Relaxed structures from a DFT study of Si at the coincidence interface of Rh(111) with Ta-terminated WC-type TaN(0001)

They can include metastable forms and reference structures, such as a clean host or a free molecule. Learned potentials proposed many of the starting structures, and made any amorphous part.

A periodic cell (N39Rh95SiTa52), relaxed in r2SCAN with the first 42 atoms held:
187
Lattice="10.7495 0 0 -5.3747 9.3093 0 -5.3747 3.1031 24.1894" pbc="T T T"
Rh 2.995 0.157 0.047
Rh 0.379 0.377 0.047
Rh -3.879 7.311 0.047
N 0.799 2.875 20.367
N 3.673 3.554 20.371
N -4.192 4.278 20.402
N -1.276 5.026 20.371
N 1.623 5.718 20.35
N -6.252 6.426 20.367
N -3.349 7.147 20.393
N -0.427 7.853 20.367
N 2.473 8.575 20.371
N -5.403 9.31 20.393
N -2.502 10.007 20.393
N 0.404 10.711 20.402
N -7.465 11.475 20.402
Ta 0.372 4.586 21.834
Ta 3.23 5.201 21.834
Ta 1.268 7.368 21.834
Ta -3.751 8.821 21.839
Ta 5.277 3.033 21.867
Ta -2.529 3.896 21.867
Ta -4.65 5.93 21.858
Ta -1.665 6.715 21.858
Ta -6.618 8.068 21.858
Ta -0.798 9.489 21.858
Ta -8.628 10.225 21.867
Ta -5.806 11.045 21.858
Ta -2.97 11.681 21.858
Rh 0.361 3.271 24.041
Rh 3.103 3.512 24.026
Rh -1.027 5.54 24.026
Rh 1.623 5.718 23.971
Rh -6.376 5.848 24.041
Rh 0.135 8.035 24.041
Rh -7.955 8.103 24.026
Rh -5.049 8.054 24.039
Rh -2.438 8.081 24.039
Rh -3.767 10.329 24.039
Rh -3.614 5.725 24.094
Rh -6.501 10.251 24.094
Rh -1.139 10.488 24.094
Rh 5.67 1.817 2.132
Rh 8.334 1.876 2.134
Rh 4.291 4.124 2.132
Rh -1.111 4.192 2.14
Rh 1.62 4.166 2.123
Rh 6.95 4.155 2.131
Rh 0.261 6.485 2.12
Rh 2.948 6.506 2.125
Rh 1.652 8.839 2.135
Rh 2.987 1.796 2.173
Rh 0.273 1.895 2.179
Rh -2.475 6.485 2.169
Rh 5.587 6.475 2.177
Rh -3.766 8.822 2.244
Rh -1.031 8.786 2.179
Rh 4.318 8.876 2.169
Rh 4.301 1.051 4.349
Rh 6.987 1.056 4.323
Rh -2.436 3.403 4.326
Rh 0.25 3.412 4.338
Rh 2.934 3.391 4.337
Rh 5.618 3.384 4.319
Rh -3.793 5.717 4.345
Rh -1.084 5.727 4.338
Rh 1.596 5.722 4.327
Rh 4.263 5.711 4.336
Rh 0.276 8.036 4.339
Rh 2.945 8.04 4.342
Rh -1.086 1.074 4.351
Rh 1.603 1.07 4.377
Rh -5.13 8.041 4.377
Rh -2.421 8.039 4.374
Rh -1.101 2.605 6.521
Rh 1.563 2.635 6.523
Rh 4.261 2.635 6.508
Rh 6.972 2.618 6.48
Rh -2.414 4.946 6.513
Rh 5.629 4.947 6.51
Rh 2.917 4.952 6.545
Rh 4.271 7.249 6.547
Rh -3.765 7.268 6.538
Rh -1.07 7.267 6.529
Rh -5.133 9.588 6.541
Rh -2.432 9.609 6.539
Rh 0.249 9.607 6.529
Rh 2.923 9.571 6.525
Rh 0.25 4.938 6.551
Rh 1.585 7.263 6.56
Rh 0.213 1.792 8.733
Rh 8.281 1.775 8.674
Rh 2.904 1.877 8.709
Rh 5.599 1.921 8.658
Rh -1.094 4.106 8.737
Rh 4.272 4.233 8.689
Rh 7.021 4.184 8.658
Rh -2.401 6.518 8.717
Rh 5.675 6.502 8.739
Rh -3.782 8.824 8.715
Rh 1.541 8.83 8.748
Rh 4.274 8.789 8.728
Rh 1.579 4.156 8.766
Rh 0.234 6.47 8.758
Rh 2.917 6.515 8.778
Rh -1.109 8.862 8.757
Si -1.332 10.499 10.688
Rh 5.64 3.564 10.802
Rh -2.517 3.205 10.861
Rh 0.28 3.283 11.02
Rh 3.037 3.471 11.018
Rh -1.066 5.49 11.047
Rh -3.645 5.691 10.954
Rh 4.279 5.858 11.018
Rh -5.088 8.038 11.01
Rh -2.438 8.115 10.993
Rh -6.607 10.244 10.978
Rh 1.011 10.33 11.023
Rh -3.793 10.365 11.017
Rh 1.574 5.709 11.13
Rh 0.088 7.861 11.053
Rh 2.712 8.102 11.051
Ta -0.414 1.712 13.206
Ta 2.421 2.365 13.216
Ta 5.328 3.008 13.188
Ta -2.483 3.904 13.203
Ta 0.376 4.581 13.247
Ta 3.245 5.192 13.24
Ta -4.64 5.932 13.2
Ta -1.647 6.737 13.203
Ta -6.605 8.066 13.205
Ta -3.741 8.811 13.215
Ta -0.773 9.486 13.184
Ta 2.15 10.243 13.211
Ta 1.291 7.377 13.254
N -2.065 2.17 14.67
N 0.818 2.87 14.699
N 3.695 3.544 14.686
N -4.174 4.277 14.654
N -1.257 5.031 14.704
N 1.635 5.719 14.722
N 4.51 6.423 14.698
N -3.338 7.15 14.665
N -0.414 7.869 14.688
N 2.486 8.588 14.7
N -5.391 9.304 14.668
N -2.494 10.001 14.667
N 0.428 10.708 14.663
Ta 2.466 2.369 16.095
Ta 5.357 3.082 16.085
Ta -2.505 3.817 16.09
Ta 0.392 4.531 16.108
Ta 3.287 5.234 16.104
Ta -4.576 5.952 16.089
Ta -1.68 6.679 16.093
Ta 1.226 7.395 16.108
Ta -6.632 8.109 16.095
Ta -3.74 8.82 16.088
Ta -0.84 9.535 16.083
Ta 2.059 10.26 16.093
Ta -5.803 10.979 16.093
N 0.806 2.853 17.533
N 3.703 3.558 17.532
N -4.163 4.282 17.531
N -1.274 5.007 17.534
N 1.632 5.719 17.535
N -6.223 6.434 17.531
N -3.337 7.149 17.53
N -0.438 7.87 17.531
N 2.466 8.592 17.535
N -5.395 9.304 17.531
N -2.498 10.009 17.53
N 0.396 10.728 17.531
N -7.464 11.456 17.534
Ta 5.348 3.083 18.976
Ta -2.515 3.814 18.977
Ta 0.383 4.529 18.964
Ta 3.279 5.235 18.963
Ta -4.583 5.953 18.971
Ta -1.687 6.675 18.97
Ta 1.219 7.391 18.964
Ta -6.637 8.11 18.97
Ta -3.747 8.821 18.971
Ta -0.846 9.532 18.971
Ta -8.701 10.258 18.978
Ta -5.813 10.979 18.972
Ta -2.918 11.679 18.97

A periodic cell (N39Rh95SiTa52), relaxed in r2SCAN with the first 42 atoms held:
187
Lattice="10.7495 0 0 -5.3747 9.3093 0 -5.3747 3.1031 24.1894" pbc="T T T"
Rh 2.995 0.157 0.047
Rh 0.379 0.377 0.047
Rh -3.879 7.311 0.047
N 0.799 2.875 20.367
N 3.673 3.554 20.371
N -4.192 4.278 20.402
N -1.276 5.026 20.371
N 1.623 5.718 20.35
N -6.252 6.426 20.367
N -3.349 7.147 20.393
N -0.427 7.853 20.367
N 2.473 8.575 20.371
N -5.403 9.31 20.393
N -2.502 10.007 20.393
N 0.404 10.711 20.402
N -7.465 11.475 20.402
Ta 0.372 4.586 21.834
Ta 3.23 5.201 21.834
Ta 1.268 7.368 21.834
Ta -3.751 8.821 21.839
Ta 5.277 3.033 21.867
Ta -2.529 3.896 21.867
Ta -4.65 5.93 21.858
Ta -1.665 6.715 21.858
Ta -6.618 8.068 21.858
Ta -0.798 9.489 21.858
Ta -8.628 10.225 21.867
Ta -5.806 11.045 21.858
Ta -2.97 11.681 21.858
Rh 0.361 3.271 24.041
Rh 3.103 3.512 24.026
Rh -1.027 5.54 24.026
Rh 1.623 5.718 23.971
Rh -6.376 5.848 24.041
Rh 0.135 8.035 24.041
Rh -7.955 8.103 24.026
Rh -5.049 8.054 24.039
Rh -2.438 8.081 24.039
Rh -3.767 10.329 24.039
Rh -3.614 5.725 24.094
Rh -6.501 10.251 24.094
Rh -1.139 10.488 24.094
Rh 5.712 1.806 2.131
Rh 8.379 1.867 2.131
Rh 4.336 4.112 2.132
Rh 6.995 4.142 2.135
Rh -1.068 4.184 2.136
Rh 1.665 4.157 2.129
Rh 0.297 6.475 2.123
Rh 2.991 6.492 2.123
Rh 1.691 8.829 2.129
Rh 3.031 1.788 2.168
Rh 0.32 1.889 2.177
Rh -2.438 6.476 2.171
Rh 5.63 6.459 2.181
Rh -3.725 8.813 2.244
Rh -0.995 8.777 2.174
Rh 4.359 8.862 2.169
Rh 4.366 1.036 4.343
Rh 7.056 1.043 4.32
Rh -1.013 1.063 4.341
Rh -2.363 3.392 4.323
Rh 0.331 3.398 4.336
Rh 3.005 3.377 4.336
Rh 5.692 3.368 4.324
Rh -1.019 5.712 4.343
Rh 1.664 5.702 4.324
Rh 4.333 5.691 4.342
Rh 0.336 8.02 4.33
Rh 3.014 8.024 4.33
Rh 1.673 1.058 4.378
Rh -3.725 5.7 4.352
Rh -5.064 8.026 4.376
Rh -2.359 8.024 4.376
Rh -0.987 2.605 6.492
Rh 4.35 2.617 6.505
Rh 7.066 2.596 6.484
Rh -2.322 4.926 6.522
Rh 5.719 4.915 6.527
Rh -3.686 7.247 6.54
Rh 1.678 7.22 6.516
Rh 4.357 7.221 6.542
Rh -0.986 7.259 6.546
Rh -5.046 9.572 6.538
Rh -2.349 9.595 6.544
Rh 0.338 9.586 6.506
Rh 3.019 9.55 6.499
Rh 1.678 2.611 6.554
Rh 0.352 4.922 6.558
Rh 3.02 4.919 6.561
Rh 8.445 1.763 8.641
Rh 0.352 1.771 8.739
Rh 3.044 1.831 8.746
Rh 5.721 1.86 8.667
Rh -0.969 4.099 8.731
Rh -3.613 4.154 8.682
Rh 4.407 4.179 8.739
Rh -4.98 6.462 8.736
Rh -2.31 6.49 8.72
Rh 4.384 8.742 8.701
Rh -3.683 8.796 8.721
Rh -1.022 8.836 8.73
Rh 1.641 8.768 8.686
Rh 1.706 4.137 8.78
Rh 0.332 6.458 8.769
Rh 3.024 6.479 8.766
Si 1.676 10.344 10.481
Rh -2.284 3.163 10.894
Rh 5.847 3.467 10.881
Rh -6.389 10.215 10.929
Rh -0.941 5.534 11.038
Rh -3.528 5.675 10.98
Rh 4.391 5.813 11.028
Rh -4.982 7.989 11.015
Rh 0.224 7.996 11.017
Rh -2.334 8.076 11.006
Rh 2.829 8.101 11.03
Rh -3.648 10.342 11.007
Rh -0.842 10.496 11.012
Rh 0.456 3.271 11.052
Rh 3.171 3.483 11.068
Rh 1.678 5.699 11.12
Ta 2.012 10.276 13.104
Ta -0.489 1.759 13.206
Ta 2.356 2.379 13.222
Ta 5.208 3.053 13.224
Ta -2.568 3.903 13.214
Ta 0.348 4.59 13.246
Ta 3.221 5.208 13.248
Ta -4.663 5.94 13.199
Ta -1.698 6.713 13.206
Ta 1.261 7.375 13.24
Ta 4.106 8.106 13.204
Ta -3.785 8.829 13.207
Ta -0.886 9.479 13.242
N -2.136 2.168 14.641
N 0.766 2.881 14.706
N 3.638 3.567 14.715
N -4.227 4.293 14.673
N -1.306 5.026 14.701
N 1.601 5.728 14.723
N 4.477 6.444 14.694
N -3.374 7.154 14.662
N -0.456 7.856 14.703
N 2.444 8.599 14.661
N -5.434 9.327 14.664
N -2.54 10.016 14.685
N 0.345 10.722 14.663
Ta 2.424 2.378 16.104
Ta 5.316 3.092 16.098
Ta -2.547 3.819 16.091
Ta 0.355 4.536 16.109
Ta 3.253 5.247 16.109
Ta -4.61 5.963 16.092
Ta -1.712 6.678 16.096
Ta 1.193 7.4 16.103
Ta -6.666 8.123 16.087
Ta -3.777 8.829 16.089
Ta -0.876 9.536 16.102
Ta 2.015 10.266 16.065
Ta -5.846 10.985 16.09
N 0.777 2.858 17.535
N 3.676 3.565 17.538
N -4.188 4.288 17.535
N -1.3 5.009 17.534
N 1.607 5.725 17.535
N -6.247 6.443 17.531
N -3.36 7.155 17.531
N -0.46 7.869 17.535
N 2.44 8.601 17.524
N -5.421 9.311 17.529
N -2.526 10.014 17.536
N 0.376 10.731 17.531
N -7.495 11.456 17.526
Ta 5.335 3.085 18.979
Ta -2.528 3.815 18.977
Ta 0.37 4.532 18.965
Ta 3.267 5.239 18.965
Ta -4.596 5.957 18.972
Ta -1.699 6.676 18.971
Ta 1.208 7.394 18.962
Ta -6.65 8.114 18.967
Ta -3.761 8.824 18.972
Ta -0.858 9.534 18.974
Ta -8.713 10.26 18.972
Ta -5.828 10.981 18.971
Ta -2.932 11.682 18.973

A periodic cell (N39Rh95SiTa52), relaxed in r2SCAN with the first 42 atoms held:
187
Lattice="10.7495 0 0 -5.3747 9.3093 0 -5.3747 3.1031 24.1894" pbc="T T T"
Rh 2.995 0.157 0.047
Rh 0.379 0.377 0.047
Rh -3.879 7.311 0.047
N 0.799 2.875 20.367
N 3.673 3.554 20.371
N -4.192 4.278 20.402
N -1.276 5.026 20.371
N 1.623 5.718 20.35
N -6.252 6.426 20.367
N -3.349 7.147 20.393
N -0.427 7.853 20.367
N 2.473 8.575 20.371
N -5.403 9.31 20.393
N -2.502 10.007 20.393
N 0.404 10.711 20.402
N -7.465 11.475 20.402
Ta 0.372 4.586 21.834
Ta 3.23 5.201 21.834
Ta 1.268 7.368 21.834
Ta -3.751 8.821 21.839
Ta 5.277 3.033 21.867
Ta -2.529 3.896 21.867
Ta -4.65 5.93 21.858
Ta -1.665 6.715 21.858
Ta -6.618 8.068 21.858
Ta -0.798 9.489 21.858
Ta -8.628 10.225 21.867
Ta -5.806 11.045 21.858
Ta -2.97 11.681 21.858
Rh 0.361 3.271 24.041
Rh 3.103 3.512 24.026
Rh -1.027 5.54 24.026
Rh 1.623 5.718 23.971
Rh -6.376 5.848 24.041
Rh 0.135 8.035 24.041
Rh -7.955 8.103 24.026
Rh -5.049 8.054 24.039
Rh -2.438 8.081 24.039
Rh -3.767 10.329 24.039
Rh -3.614 5.725 24.094
Rh -6.501 10.251 24.094
Rh -1.139 10.488 24.094
Rh 5.673 1.813 2.139
Rh 8.338 1.874 2.133
Rh 4.297 4.12 2.132
Rh -1.11 4.191 2.134
Rh 1.625 4.162 2.123
Rh 6.955 4.151 2.131
Rh 0.265 6.483 2.122
Rh 2.954 6.503 2.122
Rh 1.655 8.836 2.132
Rh 2.992 1.793 2.171
Rh 0.277 1.894 2.179
Rh -2.471 6.484 2.169
Rh 5.592 6.471 2.175
Rh -3.76 8.82 2.246
Rh -1.027 8.783 2.179
Rh 4.322 8.872 2.17
Rh -1.076 1.078 4.346
Rh 4.303 1.051 4.346
Rh 6.995 1.053 4.323
Rh -2.422 3.403 4.326
Rh 0.266 3.413 4.341
Rh 2.938 3.39 4.338
Rh 5.625 3.38 4.325
Rh -3.782 5.712 4.339
Rh -1.074 5.723 4.339
Rh 1.606 5.717 4.322
Rh 4.271 5.707 4.332
Rh 0.283 8.027 4.341
Rh 2.956 8.035 4.338
Rh 1.603 1.072 4.377
Rh -5.121 8.038 4.378
Rh -2.413 8.037 4.375
Rh -1.093 2.602 6.519
Rh 1.581 2.627 6.544
Rh 4.268 2.628 6.511
Rh 6.974 2.609 6.49
Rh -2.407 4.944 6.512
Rh 5.638 4.931 6.498
Rh 4.288 7.243 6.545
Rh -3.76 7.263 6.533
Rh -1.065 7.277 6.547
Rh -5.129 9.579 6.539
Rh -2.426 9.609 6.527
Rh 0.25 9.602 6.516
Rh 2.926 9.575 6.503
Rh 0.266 4.944 6.555
Rh 2.936 4.95 6.55
Rh 1.6 7.262 6.554
Rh 0.22 1.79 8.724
Rh 8.294 1.769 8.674
Rh 2.89 1.855 8.714
Rh 5.571 1.881 8.67
Rh -1.063 4.123 8.72
Rh 4.294 4.199 8.701
Rh 7.029 4.162 8.655
Rh -2.395 6.5 8.711
Rh 5.682 6.464 8.721
Rh -3.782 8.804 8.736
Rh 1.54 8.82 8.717
Rh 4.269 8.767 8.729
Rh -1.133 8.867 8.748
Rh 1.607 4.159 8.778
Rh 0.246 6.488 8.775
Rh 2.929 6.495 8.77
Si -5.078 8.069 10.731
Rh -2.388 3.264 10.838
Rh 5.692 3.531 10.82
Rh 1.427 10.404 10.845
Rh 0.361 3.282 11.035
Rh 3.075 3.613 11.05
Rh -1.008 5.549 11.039
Rh -3.607 5.674 10.982
Rh -2.466 8.044 11.007
Rh 0.111 8.023 11.047
Rh -6.562 10.21 10.972
Rh -3.886 10.276 11.026
Rh -1.195 10.537 10.977
Rh 1.61 5.741 11.119
Rh 4.401 6.057 11.088
Rh 2.69 8.105 11.058
Ta -0.431 1.738 13.213
Ta 2.421 2.386 13.194
Ta 5.293 3.029 13.191
Ta -2.504 3.889 13.204
Ta 0.374 4.587 13.244
Ta 3.246 5.209 13.243
Ta -4.632 5.936 13.214
Ta -1.653 6.719 13.214
Ta -6.601 8.082 13.198
Ta -3.731 8.843 13.207
Ta -0.779 9.5 13.201
Ta 2.136 10.226 13.195
Ta 1.274 7.372 13.252
N -2.077 2.166 14.673
N 0.809 2.876 14.695
N 3.685 3.554 14.688
N -4.181 4.291 14.661
N -1.265 5.028 14.702
N 1.635 5.721 14.722
N 4.513 6.432 14.696
N -3.338 7.151 14.669
N -0.419 7.859 14.703
N 2.491 8.576 14.689
N -5.39 9.318 14.664
N -2.501 10.001 14.655
N 0.411 10.712 14.668
Ta 2.46 2.371 16.089
Ta 5.352 3.085 16.086
Ta -2.511 3.816 16.092
Ta 0.388 4.531 16.107
Ta 3.285 5.237 16.104
Ta -4.579 5.957 16.094
Ta -1.682 6.677 16.097
Ta 1.226 7.393 16.107
Ta -6.631 8.113 16.091
Ta -3.744 8.821 16.086
Ta -0.842 9.533 16.091
Ta 2.054 10.26 16.09
Ta -5.808 10.98 16.093
N 0.803 2.854 17.531
N 3.699 3.559 17.53
N -4.166 4.284 17.533
N -1.276 5.006 17.535
N 1.63 5.72 17.535
N -6.226 6.437 17.533
N -3.338 7.152 17.532
N -0.439 7.869 17.534
N 2.466 8.593 17.532
N -5.397 9.305 17.53
N -2.502 10.012 17.529
N 0.395 10.729 17.532
N -7.467 11.456 17.534
Ta 5.346 3.084 18.976
Ta -2.516 3.815 18.978
Ta 0.382 4.529 18.964
Ta 3.278 5.236 18.963
Ta -4.584 5.954 18.972
Ta -1.688 6.675 18.971
Ta 1.219 7.391 18.964
Ta -6.638 8.111 18.97
Ta -3.748 8.822 18.971
Ta -0.847 9.533 18.972
Ta -8.701 10.258 18.977
Ta -5.814 10.979 18.972
Ta -2.92 11.68 18.969

A periodic cell (N39Rh95SiTa52), relaxed in r2SCAN with the first 42 atoms held:
187
Lattice="10.7495 0 0 -5.3747 9.3093 0 -5.3747 3.1031 24.1894" pbc="T T T"
Rh 2.995 0.157 0.047
Rh 0.379 0.377 0.047
Rh -3.879 7.311 0.047
N 0.799 2.875 20.367
N 3.673 3.554 20.371
N -4.192 4.278 20.402
N -1.276 5.026 20.371
N 1.623 5.718 20.35
N -6.252 6.426 20.367
N -3.349 7.147 20.393
N -0.427 7.853 20.367
N 2.473 8.575 20.371
N -5.403 9.31 20.393
N -2.502 10.007 20.393
N 0.404 10.711 20.402
N -7.465 11.475 20.402
Ta 0.372 4.586 21.834
Ta 3.23 5.201 21.834
Ta 1.268 7.368 21.834
Ta -3.751 8.821 21.839
Ta 5.277 3.033 21.867
Ta -2.529 3.896 21.867
Ta -4.65 5.93 21.858
Ta -1.665 6.715 21.858
Ta -6.618 8.068 21.858
Ta -0.798 9.489 21.858
Ta -8.628 10.225 21.867
Ta -5.806 11.045 21.858
Ta -2.97 11.681 21.858
Rh 0.361 3.271 24.041
Rh 3.103 3.512 24.026
Rh -1.027 5.54 24.026
Rh 1.623 5.718 23.971
Rh -6.376 5.848 24.041
Rh 0.135 8.035 24.041
Rh -7.955 8.103 24.026
Rh -5.049 8.054 24.039
Rh -2.438 8.081 24.039
Rh -3.767 10.329 24.039
Rh -3.614 5.725 24.094
Rh -6.501 10.251 24.094
Rh -1.139 10.488 24.094
Rh 5.689 1.808 2.13
Rh 8.351 1.87 2.131
Rh 4.312 4.115 2.13
Rh 6.969 4.146 2.133
Rh -1.097 4.188 2.136
Rh 1.636 4.162 2.124
Rh 0.275 6.479 2.123
Rh 2.968 6.496 2.12
Rh 1.669 8.83 2.136
Rh 3.009 1.786 2.172
Rh 0.291 1.887 2.185
Rh -2.46 6.478 2.171
Rh 5.606 6.464 2.178
Rh -3.747 8.812 2.245
Rh -1.015 8.776 2.178
Rh 4.336 8.865 2.168
Rh 4.326 1.04 4.337
Rh 7.019 1.042 4.322
Rh -1.045 1.075 4.333
Rh -2.4 3.393 4.329
Rh 0.292 3.407 4.34
Rh 2.964 3.38 4.334
Rh 5.648 3.368 4.325
Rh -3.761 5.703 4.349
Rh -1.051 5.717 4.344
Rh 1.63 5.703 4.316
Rh 4.293 5.697 4.339
Rh 0.308 8.022 4.343
Rh 2.976 8.027 4.335
Rh 1.636 1.064 4.38
Rh -5.099 8.031 4.379
Rh -2.389 8.027 4.381
Rh -1.061 2.592 6.516
Rh 4.293 2.611 6.503
Rh 7.005 2.605 6.48
Rh -2.371 4.936 6.524
Rh 2.957 4.933 6.546
Rh 5.664 4.925 6.518
Rh 4.318 7.228 6.539
Rh -3.728 7.256 6.546
Rh -5.095 9.579 6.536
Rh -2.394 9.595 6.545
Rh 0.307 9.585 6.549
Rh 2.974 9.558 6.5
Rh 1.608 2.619 6.551
Rh 0.296 4.938 6.555
Rh -1.031 7.267 6.552
Rh 1.637 7.266 6.58
Rh 8.302 1.72 8.643
Rh 5.601 1.895 8.645
Rh 0.244 1.768 8.731
Rh 2.933 1.841 8.714
Rh -1.037 4.103 8.725
Rh 4.333 4.182 8.717
Rh 7.065 4.153 8.667
Rh -2.36 6.499 8.726
Rh 5.715 6.471 8.734
Si 1.609 8.746 8.652
Rh 4.305 8.749 8.71
Rh -3.745 8.803 8.724
Rh 1.627 4.154 8.766
Rh 0.298 6.507 8.786
Rh 2.98 6.478 8.771
Rh -1.034 8.856 8.754
Rh 1.484 10.251 10.72
Rh -2.379 3.203 10.848
Rh 5.74 3.42 10.826
Rh 0.347 3.277 11.022
Rh 3.058 3.485 11.018
Rh -1.021 5.51 11.044
Rh -3.614 5.646 10.963
Rh 4.358 5.763 11.02
Rh -5.071 7.983 11.018
Rh 2.806 8.007 10.995
Rh -2.424 8.062 11.01
Rh -6.556 10.209 10.969
Rh -3.801 10.322 11.006
Rh -1.113 10.476 10.974
Rh 1.611 5.685 11.131
Rh 0.124 7.938 11.085
Ta -0.449 1.734 13.198
Ta 2.397 2.367 13.206
Ta 5.272 3.049 13.198
Ta -2.531 3.904 13.197
Ta 0.364 4.581 13.246
Ta 3.231 5.197 13.245
Ta -4.642 5.942 13.204
Ta -1.657 6.724 13.205
Ta 4.117 8.078 13.197
Ta -3.759 8.822 13.204
Ta -0.802 9.508 13.214
Ta 2.106 10.251 13.166
Ta 1.278 7.375 13.253
N -2.094 2.17 14.659
N 0.794 2.873 14.698
N 3.667 3.558 14.699
N -4.194 4.29 14.664
N -1.278 5.029 14.699
N 1.62 5.721 14.723
N 4.495 6.433 14.694
N -3.349 7.154 14.665
N -0.428 7.858 14.7
N 2.469 8.594 14.688
N -5.407 9.312 14.659
N -2.508 10.009 14.666
N 0.394 10.72 14.665
Ta 2.448 2.373 16.095
Ta 5.34 3.089 16.089
Ta -2.521 3.818 16.089
Ta 0.376 4.532 16.107
Ta 3.273 5.24 16.107
Ta -4.589 5.959 16.091
Ta -1.691 6.678 16.094
Ta 1.214 7.396 16.108
Ta -6.645 8.116 16.09
Ta -3.754 8.824 16.085
Ta -0.853 9.536 16.094
Ta 2.042 10.264 16.081
Ta -5.821 10.981 16.089
N 0.794 2.855 17.532
N 3.692 3.561 17.534
N -4.173 4.285 17.532
N -1.284 5.008 17.534
N 1.622 5.721 17.536
N -6.233 6.439 17.531
N -3.346 7.153 17.53
N -0.446 7.87 17.534
N 2.457 8.596 17.531
N -5.405 9.307 17.529
N -2.51 10.012 17.531
N 0.389 10.731 17.532
N -7.475 11.457 17.53
Ta 5.343 3.085 18.977
Ta -2.52 3.815 18.976
Ta 0.378 4.53 18.964
Ta 3.274 5.237 18.964
Ta -4.588 5.955 18.971
Ta -1.692 6.676 18.97
Ta 1.215 7.392 18.964
Ta -6.642 8.112 18.968
Ta -3.753 8.822 18.97
Ta -0.851 9.533 18.972
Ta -8.705 10.259 18.975
Ta -5.819 10.98 18.971
Ta -2.924 11.681 18.97
